Relaxed surfaces of Cu2CdGeTe2S2 (Fmm2)

Miller indices refer to the conventional cell with roughly a = 8.1 Å, b = 8.2 Å, c = 11.3 Å. A slab's termination, or an adsorbate's site, needn't be the most stable one. Unless it was free, the lattice is the bulk crystal's, which may come from another functional.

A (001) slab (3 Cd, 6 Cu, 3 Ge, 6 S and 6 Te atoms), relaxed in r2SCAN+rVV10 with the first 12 atoms held:
24
Lattice="5.8161 0 0 -0.0307 5.816 0 0 0 31.1153" pbc="T T F"
Cu 2.908 0 12.768
Cu -0.015 2.908 12.768
S 1.286 1.293 13.781
S 4.499 4.523 13.781
Cd 2.893 2.908 15.039
Ge 0 0 15.179
Te 4.412 1.397 16.814
Te 1.374 4.419 16.814
Cu 2.908 0 18.347
Cu -0.015 2.908 18.347
S 1.606 1.615 19.359
S 4.179 4.201 19.359
Cu 2.908 0 8.116
S 1.601 1.679 8.164
S 4.184 4.137 8.164
Cd 0 0 9.427
Ge 2.893 2.908 9.587
Te 4.302 1.514 11.242
Te 1.483 4.302 11.242
Cd 0 0 20.673
Ge 2.893 2.908 20.742
Te 4.487 1.755 22.435
Te 1.299 4.061 22.435
Cu 2.908 0 22.601

A (010) slab (3 Cd, 6 Cu, 3 Ge, 6 S and 6 Te atoms), relaxed in r2SCAN+rVV10:
24
Lattice="6.9241 0 0 -2.0645 6.6092 0 0 0 26.7504" pbc="T T F"
Te 1.103 4.499 6.895
Cu 3.198 4.607 8.088
Ge 0.099 5.229 9.093
S 1.838 0.861 9.232
S 4.831 4.457 9.441
Cd 4 2.034 9.542
Te 1.284 4.204 11.167
Cu 1.342 1.626 11.31
Te 5.782 0.9 11.365
Cu 3.711 4.955 11.383
S 2.24 1.22 13.375
Ge 4.458 1.845 13.375
S 4.458 4.139 13.375
Cd -0.087 5.23 13.375
Te 5.782 0.9 15.385
Cu 1.342 1.626 15.441
Cu 3.711 4.955 15.367
Te 1.284 4.204 15.583
Cd 4 2.034 17.209
S 4.831 4.457 17.309
S 1.838 0.861 17.519
Ge 0.099 5.229 17.658
Cu 3.198 4.607 18.663
Te 1.103 4.499 19.856

A (001) slab (6 Cd, 12 Cu, 6 Ge, 12 S and 12 Te atoms), relaxed in r2SCAN+rVV10 with the first 16 atoms held:
48
Lattice="8.2469 0 0 0 8.2035 0 0 0 29.5824" pbc="T T F"
Cu 2.062 2.051 12.768
Cu 6.185 2.051 12.768
Cu 2.062 6.153 12.768
Cu 6.185 6.153 12.768
S 0 1.824 13.781
S 4.123 2.278 13.781
S 4.123 5.926 13.781
S 0 6.379 13.781
Cd 4.123 0 15.039
Cd 0 4.102 15.039
Ge 0 0 15.179
Ge 4.123 4.102 15.179
Te 1.981 0 16.814
Te 6.266 0 16.814
Te 2.143 4.102 16.814
Te 6.104 4.102 16.814
S 0 7.277 6.976
Cu 1.969 6.69 7.649
Cu 6.277 6.69 7.649
S 0 2.863 7.998
S 4.123 6.545 8.185
S 4.123 1.935 8.294
Cu 2.073 2.717 8.874
Cu 6.174 2.717 8.874
Cd 0 0.453 9.09
Ge 0 4.872 9.375
Ge 4.123 0.145 9.677
Cd 4.123 4.505 9.786
Te 2.023 0.004 11.159
Te 6.224 0.004 11.159
Te 1.845 4.095 11.246
Te 6.402 4.095 11.246
Cu 2.062 2.05 18.368
Cu 6.185 2.05 18.368
Cu 2.062 6.153 18.368
Cu 6.185 6.153 18.368
S 4.123 1.817 19.358
S 0 2.286 19.357
S 0 5.918 19.357
S 4.123 6.387 19.358
Cd 0 0 20.701
Cd 4.123 4.102 20.703
Ge 4.123 0 20.785
Ge 0 4.102 20.785
Te 1.951 4.1 22.414
Te 6.296 4.1 22.414
Te 2.172 8.201 22.413
Te 6.075 8.201 22.413

A (111) slab (6 Cd, 12 Cu, 6 Ge, 12 S and 12 Te atoms), relaxed in r2SCAN+rVV10 with the first 22 atoms held:
48
Lattice="6.937 0 0 2.0349 10.5489 0 0 0 29.852" pbc="T T F"
Te 6.577 4.605 11.828
Te 4.126 9.879 11.828
Cd 3.876 5.025 12.347
Cd 8.362 10.299 12.347
S 2.865 2.784 13.198
S 7.351 8.058 13.198
Cu 0.825 3.624 13.877
Cu 5.311 8.898 13.877
Te 6.481 1.497 14.508
Te 4.03 6.771 14.508
Ge 3.989 1.887 14.991
Ge 1.538 7.162 14.991
S 7.351 5.221 15.491
S 4.899 10.495 15.491
Cu 0.825 0.434 16.455
Cu 5.311 5.709 16.455
Te 4.126 3.5 16.985
Te 8.612 8.774 16.985
Cd 1.425 3.92 17.505
Cd 5.911 9.194 17.505
S 0.414 1.678 18.355
S 4.899 6.953 18.355
S 5.253 3.912 8.179
S 2.709 9.228 8.35
Cd 2.908 0.071 8.762
Te 1.949 2.71 9.01
Te 6.244 7.747 8.962
Cu 3.567 4.671 9.34
Cu 7.637 9.823 9.28
Ge 6.387 2.997 9.776
Ge 3.825 8.108 9.922
S 5.221 1.106 10.491
S 2.625 6.287 10.479
Cu 7.416 6.955 11.141
Cu 3.05 1.697 11.162
Cu 5.265 2.375 19.024
Cu 2.904 7.88 19.066
Te 1.612 5.7 19.628
Te 4.023 0.259 19.828
Ge 5.973 6.054 20.08
Ge 1.457 0.751 20.203
S 5.087 4.021 20.611
S 2.636 9.313 20.786
Cu 2.892 4.025 21.053
Cu 7.408 9.058 21.131
Cd 7.155 4.502 22.319
Te 1.755 2.219 22.436
Te 6.107 7.231 22.375

A (113) slab (4 Cd, 8 Cu, 4 Ge, 8 S and 8 Te atoms), relaxed in r2SCAN+rVV10 with the first 12 atoms held:
32
Lattice="5.8161 0 0 2.9542 10.3551 0 0 0 26.4353" pbc="T T F"
Te 1.519 3.463 11.351
Cu 5.831 5.465 11.89
S 7.133 7.371 11.873
Ge 5.847 9.214 12.354
Te 4.297 0.917 12.979
Cu 2.908 3.016 13.456
S 4.53 4.651 13.613
Cd 2.923 6.688 13.802
Te 4.442 8.918 14.484
Cu 5.801 0.566 15.023
S 1.286 2.472 15.006
Ge 5.816 4.314 15.487
S 1.679 3.996 7.486
Te 7.783 8.654 7.669
Cu 5.877 2.732 8.112
Cd 6.584 6.302 8.259
S 4.108 1.72 8.768
Cu 6.241 9.932 9.121
Ge 3.032 3.692 9.27
Te 4.286 5.9 9.845
Cu 2.619 7.941 10.042
S 4.545 9.445 10.483
Cd 5.87 1.155 10.672
Te 7.204 6.409 16.089
Cu 5.826 8.51 16.601
S 7.34 10.231 16.717
Cd 2.758 2.091 17.112
Cu 3.462 6.189 17.416
Te 4.636 4.015 17.762
Ge 3.27 9.94 18.042
S 4.301 8.03 18.227
Te 1.355 1.345 19.423

A (012) slab (5 Cd, 10 Cu, 5 Ge, 10 S and 10 Te atoms), relaxed in r2SCAN+rVV10 with the first 16 atoms held:
40
Lattice="8.2035 0 0 -4.1017 9.9565 0 0 0 25.0236" pbc="T T F"
Cd 0 0.993 10.542
Ge 4.102 1.071 10.658
Te 0 3.762 10.812
Te 4.102 3.628 10.903
S -2.278 6.829 11.811
S 2.278 6.829 11.811
Cu 2.051 4.554 12.127
Cu 6.153 4.554 12.127
Cd 0 7.534 12.852
Ge 4.102 7.612 12.968
Te 4.102 0.347 13.122
Te 0 0.213 13.213
S 1.824 3.414 14.121
S 6.379 3.414 14.121
Cu 2.051 1.139 14.437
Cu 6.153 1.139 14.437
S 1.815 3.64 7.258
S 6.388 3.64 7.258
Te 4.102 7.435 8.049
Cd 4.102 4.685 8.226
Cu 1.955 1.799 8.33
Cu 6.248 1.799 8.33
Ge 0 4.509 8.309
Te 0 7.087 8.294
S 2.299 0.108 9.588
S 5.904 0.108 9.588
Cu -2.136 7.625 9.653
Cu 2.136 7.625 9.653
Ge 0 4.116 15.343
Cd 4.102 3.713 15.431
Te 4.102 6.641 15.387
Te 0 6.708 15.542
Cu -2.096 7.979 15.95
Cu 2.096 7.979 15.95
S 2.276 0.116 16.452
S 5.928 0.116 16.452
Cd 0 0.941 17.035
Te 0 3.539 17.84
Ge 4.102 0.489 18.058
Te 4.102 3.15 18.097
